Relaxed structures: amorphous Ta72Te28 oxide

A learned potential made each cell by melting and quenching, and DFT then relaxed it at 0 K.

A cell of the glass, with its volume free (O71Ta22Te8), relaxed in r2SCAN+rVV10:
101
Lattice="11.4189 0 0 0 11.4189 0 0 0 11.4189" pbc="T T T"
Ta 7.722 2.08 0.14
O 9.744 2.17 0.278
O 3.524 8.955 0.296
O 10.352 10.361 0.318
O 10.586 4.87 0.67
Ta 2.736 10.801 0.695
Ta 9.421 6.368 0.898
O 2.171 6.862 0.906
O 8.485 8.241 0.957
Ta 4.347 7.286 1.432
O 1.289 0.333 1.488
O 1.164 9.29 1.74
O 0.617 3.036 1.849
O 5.864 8.231 1.768
O 7.464 10.367 1.788
O 7.216 2.173 1.872
O 8.115 5.777 1.942
O 10.845 7.171 1.956
Te 6.076 4.184 2.23
O 3.832 10.675 2.188
Ta 11.019 10.407 2.25
O 10.445 0.748 2.392
O 4.812 5.717 2.415
Ta 1.167 7.443 2.625
Te 7.784 8.749 2.725
O 4.695 3 2.944
O 3.243 8.049 2.935
Ta 0.75 1.608 2.965
O 9.629 9.446 3.018
O 1.296 5.718 3.506
O 2.417 1.739 3.851
O 6.863 4.364 3.906
Ta 4.07 9.732 3.874
O 0.587 10.885 3.963
Te 9.201 2.736 4.165
O 10.155 4.611 4.184
O 0.684 8.259 4.233
O 4.607 0.09 4.445
O 8.988 0.703 4.536
Ta 4.295 1.93 4.458
O 11.074 2.243 4.479
O 5.53 8.784 4.515
Te 0.486 4.624 4.845
O 2.805 9.675 5.149
O 7.215 6.722 5.154
O 7.797 9.701 5.203
O 6.007 2.13 5.257
Te 5.787 5.469 5.446
Ta 0.841 9.721 5.532
O 8.646 2.945 5.924
O 3.542 2.892 5.997
Ta 8.963 11.063 5.996
O 0.004 5.94 6.119
Ta 6.654 8.378 6.112
O 10.45 9.753 6.059
O 6.375 4.294 6.769
O 5.438 6.86 6.822
O 1.277 11.117 6.85
Ta 6.948 2.31 6.929
O 1.472 8.269 6.884
O 7.584 0.481 6.997
O 10.249 0.683 7.172
O 2.287 5.18 7.269
O 5.565 9.46 7.282
O 0.785 2.919 7.354
O 8.125 8.43 7.369
Ta 2.683 3.323 7.606
Ta 1.013 6.677 7.605
Ta 0.524 1.068 7.876
O 5.425 1.894 7.992
O 8.437 5.77 7.998
O 10.728 7.324 8.313
O 2.532 1.532 8.451
O 7.919 2.825 8.58
Ta 8.935 7.44 8.74
Ta 5.025 9.406 9.078
O 4.472 11.176 9.132
O 3.731 3.52 9.227
Te 5.015 6.141 9.215
O 3.45 8.425 9.217
O 6.155 7.658 9.287
Ta 8.31 4.449 9.387
O 1.735 6.543 9.407
Ta 4.404 1.653 9.612
O 10.174 3.984 9.649
O 6.376 4.978 9.616
O 0.146 0.607 9.675
O 8.851 9.045 9.911
Te 11.173 10.018 10.055
O 8.845 6.363 10.438
O 1.663 10.018 10.509
O 6.194 9.799 10.621
O 5.915 1.975 10.71
Ta 2.063 7.909 10.696
O 0.169 8.153 10.749
O 8.146 0.317 10.808
O 4.488 6.479 11.086
O 3.44 0.839 11.206
Te 11.146 3.293 11.237
O 7.904 3.915 11.219
Ta 7.886 9.98 11.294
